Relaxed structures: Cmcm TaB(111) on Fm-3m Al(111)

4 cells of TaB(111) on 12 of Al(111), with [11-2] along [10-1]; the film is strained by +1.5% and −0.5% in the plane and +0.0% along its normal. The learned potential PET-MAD placed the film on the substrate, for up to three pairs of terminations. DFT then relaxed up to 6 Å on each side of the interface, with the rest of the substrate held and the rest of the film rigid, and the same atoms of each slab alone.

The interface (72 Al, 48 B and 48 Ta atoms), relaxed in r2SCAN+rVV10:
168
Lattice="-5.6254 0 0 0 -14.6152 0 0 0 38.4" pbc="T T F"
Al -4.221 -13.812 6.635
Al -1.408 -13.812 6.635
Al -2.814 -11.376 6.635
Al -0.002 -11.376 6.635
Al -4.221 -8.941 6.635
Al -1.408 -8.941 6.635
Al -2.814 -6.505 6.635
Al -0.002 -6.505 6.635
Al -4.221 -4.069 6.635
Al -1.408 -4.069 6.635
Al -2.814 -1.633 6.635
Al -0.002 -1.633 6.635
Al -5.624 -12.995 8.954
Al -2.811 -12.995 8.954
Al -4.217 -10.56 8.954
Al -1.405 -10.56 8.954
Al -5.624 -8.124 8.954
Al -2.811 -8.124 8.954
Al -4.217 -5.688 8.954
Al -1.405 -5.688 8.954
Al -5.624 -3.252 8.954
Al -2.811 -3.252 8.954
Al -4.217 -0.816 8.954
Al -1.405 -0.816 8.954
Al -4.219 -12.179 11.25
Al -1.406 -12.179 11.25
Al -2.813 -9.744 11.25
Al 0 -9.744 11.25
Al -4.219 -7.308 11.25
Al -1.406 -7.308 11.25
Al -2.813 -4.872 11.25
Al 0 -4.872 11.25
Al -4.219 -2.436 11.25
Al -1.406 -2.436 11.25
Al -2.813 0 11.25
Al 0 0 11.25
Al -4.219 -13.803 13.547
Al -1.406 -13.803 13.547
Al -2.813 -11.367 13.547
Al 0 -11.367 13.547
Al -4.219 -8.931 13.547
Al -1.406 -8.931 13.547
Al -2.813 -6.496 13.547
Al 0 -6.496 13.547
Al -4.219 -4.06 13.547
Al -1.406 -4.06 13.547
Al -2.813 -1.624 13.547
Al 0 -1.624 13.547
Al -1.278 -10.663 15.727
Al -2.939 -8.038 15.739
Al -2.906 -3.286 15.823
Al -0.059 -3.243 15.807
Al -5.554 -13.055 15.918
Al -4.148 -10.609 15.905
Al -1.532 -5.714 15.904
Al -4.313 -5.649 15.906
Al -4.191 -0.803 15.851
Al -1.391 -0.794 15.894
Al -0.11 -8.098 15.951
Al -2.745 -13.003 16.067
Al -2.302 -9.532 17.711
Al -0.287 -4.789 18.033
Al -1.581 -2.559 17.981
Al -4.467 -2.184 18.133
Al -0.837 -11.755 18.234
Al -5.008 -9.425 18.2
Al -3.899 -14.249 18.292
Al -3.844 -7.085 18.278
Al -1.12 -7.351 18.605
Al -1.104 -0.105 18.622
Al -3.353 -4.528 18.719
Al -3.651 -11.649 18.773
B -4.676 -0.667 20.15
B -1.821 -11.616 20.239
B -4.68 -7.996 20.162
B -1.749 -4.294 20.187
Ta -2.682 -9.386 20.323
Ta -2.693 -2.068 20.336
Ta -5.475 -13.072 20.385
Ta -5.435 -5.767 20.409
Ta -5.504 -10.213 20.75
Ta -2.668 -6.503 20.75
Ta -5.491 -2.882 20.679
Ta -2.681 -13.817 20.758
B -0.731 -7.911 20.916
B -0.735 -0.605 20.922
B -3.52 -11.537 20.993
B -3.509 -4.224 20.975
B -0.846 -13.899 22.344
B -3.66 -10.238 22.329
B -0.844 -6.59 22.343
B -3.658 -2.929 22.322
Ta -1.681 -11.636 22.529
Ta -4.495 -7.989 22.503
Ta -1.674 -4.326 22.512
Ta -4.5 -0.68 22.5
Ta -1.698 -8.755 22.939
Ta -1.698 -1.452 22.939
Ta -4.508 -12.415 22.958
Ta -4.503 -5.102 22.953
B -2.547 -13.815 23.133
B -5.358 -10.155 23.13
B -2.541 -6.501 23.136
B -5.358 -2.849 23.106
B -2.655 -12.493 24.52
B -5.465 -8.836 24.511
B -2.649 -5.183 24.514
B -5.467 -1.531 24.507
Ta -0.682 -13.889 24.702
Ta -3.494 -10.23 24.699
Ta -0.679 -6.581 24.702
Ta -3.495 -2.923 24.695
Ta -0.698 -11.005 25.147
Ta -3.511 -7.352 25.147
Ta -0.698 -3.698 25.147
Ta -3.511 -0.044 25.147
B -4.356 -12.403 25.332
B -1.543 -8.749 25.332
B -4.356 -5.095 25.332
B -1.543 -1.441 25.332
B -4.46 -11.075 26.698
B -1.647 -7.421 26.698
B -4.46 -3.768 26.698
B -1.647 -0.114 26.698
Ta -2.494 -12.473 26.883
Ta -5.307 -8.819 26.883
Ta -2.494 -5.166 26.883
Ta -5.307 -1.512 26.883
Ta -5.322 -13.243 27.335
Ta -2.509 -9.59 27.335
Ta -5.322 -5.936 27.335
Ta -2.509 -2.282 27.335
B -0.54 -10.985 27.515
B -3.353 -7.331 27.515
B -0.54 -3.677 27.515
B -3.353 -0.024 27.515
B -3.464 -13.318 28.893
B -0.651 -9.664 28.893
B -3.464 -6.01 28.893
B -0.651 -2.357 28.893
Ta -4.313 -11.063 29.089
Ta -1.501 -7.409 29.089
Ta -4.313 -3.756 29.089
Ta -1.501 -0.102 29.089
Ta -1.52 -11.828 29.498
Ta -4.332 -8.174 29.498
Ta -1.52 -4.52 29.498
Ta -4.332 -0.867 29.498
B -5.182 -13.229 29.708
B -2.369 -9.575 29.708
B -5.182 -5.922 29.708
B -2.369 -2.268 29.708
Ta -3.321 -13.297 31.229
B -5.295 -11.902 31.237
Ta -0.508 -9.643 31.229
B -2.482 -8.248 31.237
Ta -3.321 -5.989 31.229
B -5.295 -4.594 31.237
Ta -0.508 -2.336 31.229
B -2.482 -0.94 31.237
Ta -0.501 -14.059 31.67
Ta -3.314 -10.405 31.67
Ta -0.501 -6.752 31.67
Ta -3.314 -3.098 31.67
B -1.421 -11.86 31.817
B -4.234 -8.206 31.817
B -1.421 -4.552 31.817
B -4.234 -0.898 31.817

The strained slab of Cmcm TaB(111) alone (48 B and 48 Ta atoms), relaxed in r2SCAN+rVV10:
96
Lattice="-5.6254 0 0 0 -14.6152 0 0 0 25.6" pbc="T T F"
B -1.809 -11.671 6.988
B -4.621 -8.017 6.988
B -1.809 -4.363 6.988
B -4.621 -0.71 6.988
Ta -5.549 -13.106 7.14
Ta -2.736 -9.452 7.14
Ta -5.549 -5.798 7.14
Ta -2.736 -2.145 7.14
B -3.57 -11.636 7.505
B -0.757 -7.982 7.504
B -3.57 -4.328 7.505
B -0.757 -0.674 7.504
Ta -2.706 -13.867 7.598
Ta -5.519 -10.213 7.598
Ta -2.706 -6.56 7.598
Ta -5.519 -2.906 7.598
B -0.857 -13.902 9.121
B -3.669 -10.249 9.121
B -0.857 -6.595 9.121
B -3.669 -2.941 9.121
Ta -1.703 -11.66 9.305
Ta -4.516 -8.006 9.305
Ta -1.703 -4.352 9.305
Ta -4.516 -0.698 9.305
Ta -4.53 -12.419 9.718
Ta -1.717 -8.765 9.718
Ta -4.53 -5.111 9.718
Ta -1.717 -1.457 9.718
B -2.567 -13.825 9.926
B -5.38 -10.171 9.926
B -2.567 -6.518 9.926
B -5.379 -2.864 9.926
B -2.676 -12.499 11.299
B -5.488 -8.846 11.299
B -2.676 -5.192 11.299
B -5.488 -1.538 11.299
Ta -0.699 -13.891 11.486
Ta -3.512 -10.238 11.486
Ta -0.699 -6.584 11.486
Ta -3.512 -2.93 11.486
Ta -0.717 -11.015 11.934
Ta -3.53 -7.361 11.934
Ta -0.717 -3.707 11.934
Ta -3.53 -0.053 11.934
B -4.375 -12.412 12.119
B -1.562 -8.758 12.119
B -4.375 -5.104 12.119
B -1.562 -1.45 12.119
B -4.479 -11.085 13.485
B -1.666 -7.431 13.485
B -4.479 -3.777 13.485
B -1.666 -0.123 13.485
Ta -2.513 -12.482 13.671
Ta -5.326 -8.829 13.671
Ta -2.513 -5.175 13.671
Ta -5.326 -1.521 13.671
Ta -5.341 -13.253 14.122
Ta -2.528 -9.599 14.122
Ta -5.341 -5.945 14.122
Ta -2.528 -2.291 14.122
B -0.559 -10.994 14.302
B -3.372 -7.34 14.302
B -0.559 -3.687 14.302
B -3.372 -0.033 14.302
B -3.483 -13.327 15.68
B -0.67 -9.673 15.68
B -3.483 -6.019 15.68
B -0.67 -2.366 15.68
Ta -4.333 -11.072 15.877
Ta -1.52 -7.418 15.877
Ta -4.333 -3.765 15.877
Ta -1.52 -0.111 15.877
Ta -1.539 -11.837 16.285
Ta -4.351 -8.183 16.285
Ta -1.539 -4.53 16.285
Ta -4.351 -0.876 16.285
B -5.201 -13.238 16.495
B -2.389 -9.585 16.495
B -5.201 -5.931 16.495
B -2.389 -2.277 16.495
Ta -3.34 -13.306 18.016
B -5.314 -11.911 18.024
Ta -0.528 -9.652 18.016
B -2.502 -8.257 18.024
Ta -3.34 -5.999 18.016
B -5.314 -4.603 18.024
Ta -0.528 -2.345 18.016
B -2.502 -0.949 18.024
Ta -0.52 -14.069 18.457
Ta -3.333 -10.415 18.457
Ta -0.52 -6.761 18.457
Ta -3.333 -3.107 18.457
B -1.44 -11.869 18.604
B -4.253 -8.215 18.604
B -1.44 -4.561 18.604
B -4.253 -0.907 18.604
